Relaxed surfaces of Ca3As2O8 (P21/c)

Miller indices refer to the conventional cell with roughly a = 9.4 Å, b = 12.2 Å, c = 6.8 Å, beta = 98.5°. A slab's termination, or an adsorbate's site, needn't be the most stable one. Unless it was free, the lattice is the bulk crystal's, which may come from another functional.

A (010) slab (8 As, 12 Ca and 32 O atoms), relaxed in r2SCAN:
52
Lattice="6.7344 0 0 -1.3476 9.3298 0 0 0 26.6746" pbc="T T F"
O 3.185 7.274 7.585
O 3.288 0.465 8.323
O 0.034 5.171 8.296
O 1.966 3.073 8.595
Ca 4.997 6.416 8.741
As 2.904 8.461 8.717
Ca 1.002 0.911 8.862
As 0.651 3.939 9.223
O 4.537 8.918 9.153
Ca 4.03 2.595 9.372
O 6.264 2.648 9.352
O 4.102 4.813 10.202
O 2.39 7.783 10.185
O 1.009 4.438 10.807
O 1.132 0.6 11.108
O 3.889 1.228 11.139
O 5.697 6.75 11.071
As 4.624 5.536 11.639
Ca 4.213 8.739 11.613
Ca 1.257 6.564 11.757
As 2.564 0.68 12.015
Ca 0.433 3.097 12.546
O 3.499 6.431 12.524
O 5.217 4.388 12.719
O 1.651 8.598 12.822
O 2.204 1.776 13.247
O 5.571 1.776 13.427
O 5.018 8.598 13.852
O 1.849 4.388 13.956
Ca 3.8 3.097 14.128
O 0.131 6.431 14.15
As 5.932 0.68 14.659
Ca 4.625 6.564 14.918
As 1.257 5.536 15.035
Ca 0.846 8.739 15.062
O 0.522 1.228 15.536
O 4.499 0.6 15.567
O 2.33 6.75 15.604
O 4.376 4.438 15.867
O 0.734 4.813 16.473
O -0.977 7.783 16.489
Ca 0.663 2.595 17.303
O 2.897 2.648 17.322
As 4.018 3.939 17.451
O 1.17 8.918 17.521
Ca 4.37 0.911 17.813
Ca 1.629 6.416 17.933
As -0.463 8.461 17.958
O 5.333 3.073 18.08
O 6.655 0.465 18.351
O 3.401 5.171 18.379
O -0.182 7.274 19.089

A (001) slab (16 As, 24 Ca and 64 O atoms), relaxed in r2SCAN with the first 42 atoms held:
104
Lattice="9.4266 0 0 0 11.6808 0 0 0 28.5795" pbc="T T F"
Ca 2.013 2.054 11.822
O 3.896 9.408 11.847
Ca 1.69 7.115 12.029
Ca 8.822 10.237 12.047
O 8.931 0.836 12.09
O 5.471 3.87 12.081
As 2.65 10.513 12.158
O 3.809 6.145 12.46
O 3.211 0.304 12.787
As 4.37 4.673 13.089
Ca 5.329 1.275 13.218
Ca 7.624 4.396 13.2
O 7.515 6.677 13.156
O 1.549 9.711 13.166
O 0.397 2.907 13.412
O 3.124 3.568 13.4
Ca 5.007 7.895 13.425
As 8.823 1.549 13.624
O 6.657 11.128 13.713
O 7.326 2.226 14.036
O 1.198 6.582 14.175
O 5.341 5.099 14.404
O 8.639 9.455 14.543
O 9.308 0.552 14.867
As 7.142 10.132 14.956
Ca 1.531 3.786 15.154
O 3.415 8.113 15.18
O 6.142 8.774 15.168
O 4.99 1.97 15.413
O 8.45 5.004 15.423
Ca 8.341 7.285 15.379
Ca 1.209 10.406 15.361
As 2.168 7.008 15.491
O 3.327 11.376 15.793
O 2.73 5.536 16.119
As 3.889 1.168 16.421
Ca 7.143 1.444 16.533
O 1.067 7.811 16.499
O 7.034 10.844 16.489
Ca 4.848 4.566 16.551
O 2.642 2.272 16.732
Ca 4.526 9.626 16.758
O 2.395 6.25 7.469
O 8.346 0.232 7.796
O 7.354 9.074 8.172
O 0.491 9.624 8.28
As 8.403 10.383 8.435
Ca 2.292 4.083 8.567
O 4.209 8.28 8.598
O 5.886 2.315 8.808
As 3.202 6.932 8.769
O 0.097 5.147 8.909
Ca 9.222 7.44 8.853
Ca 2.553 9.988 8.946
O 4.366 11.485 8.96
O 3.893 5.524 9.463
As 4.805 1.304 9.639
O 1.986 7.597 9.782
Ca 7.885 1.369 9.895
O 3.453 2.29 9.938
Ca 5.837 4.466 9.924
Ca 5.735 9.659 9.856
O 0.89 2.989 10.083
O 7.935 10.731 10.072
O 7.178 6.39 10.317
As 9.303 4.33 10.374
O 7.812 3.609 10.713
O 1.723 10.926 10.802
O 5.733 0.858 10.996
O 9.108 8.047 11.223
As 7.601 7.368 11.615
O 0.304 5.246 11.702
O 6.556 8.686 11.769
O 9.409 2.995 16.811
O 6.234 6.435 16.877
As 8.364 4.313 16.964
O 6.857 3.634 17.356
O 0.805 10.823 17.583
O 4.816 0.755 17.777
O 8.153 8.072 17.866
As 6.662 7.351 18.206
O 8.787 5.291 18.263
O 8.03 0.95 18.507
O 5.649 8.692 18.497
O 3.085 9.39 18.641
Ca 0.803 2.022 18.723
Ca 0.701 7.215 18.655
Ca 8.08 10.312 18.685
O 4.553 4.084 18.797
As 1.733 10.377 18.94
O 2.645 6.157 19.117
O 2.173 0.195 19.619
Ca 3.986 1.693 19.633
Ca 6.743 4.24 19.726
O 6.442 6.534 19.671
As 3.336 4.749 19.811
O 0.653 9.366 19.771
O 2.33 3.4 19.982
Ca 4.247 7.597 20.012
As 7.562 1.298 20.144
O 6.047 2.056 20.3
O 8.611 2.607 20.407
O 7.62 11.449 20.784
O 4.143 5.431 21.111
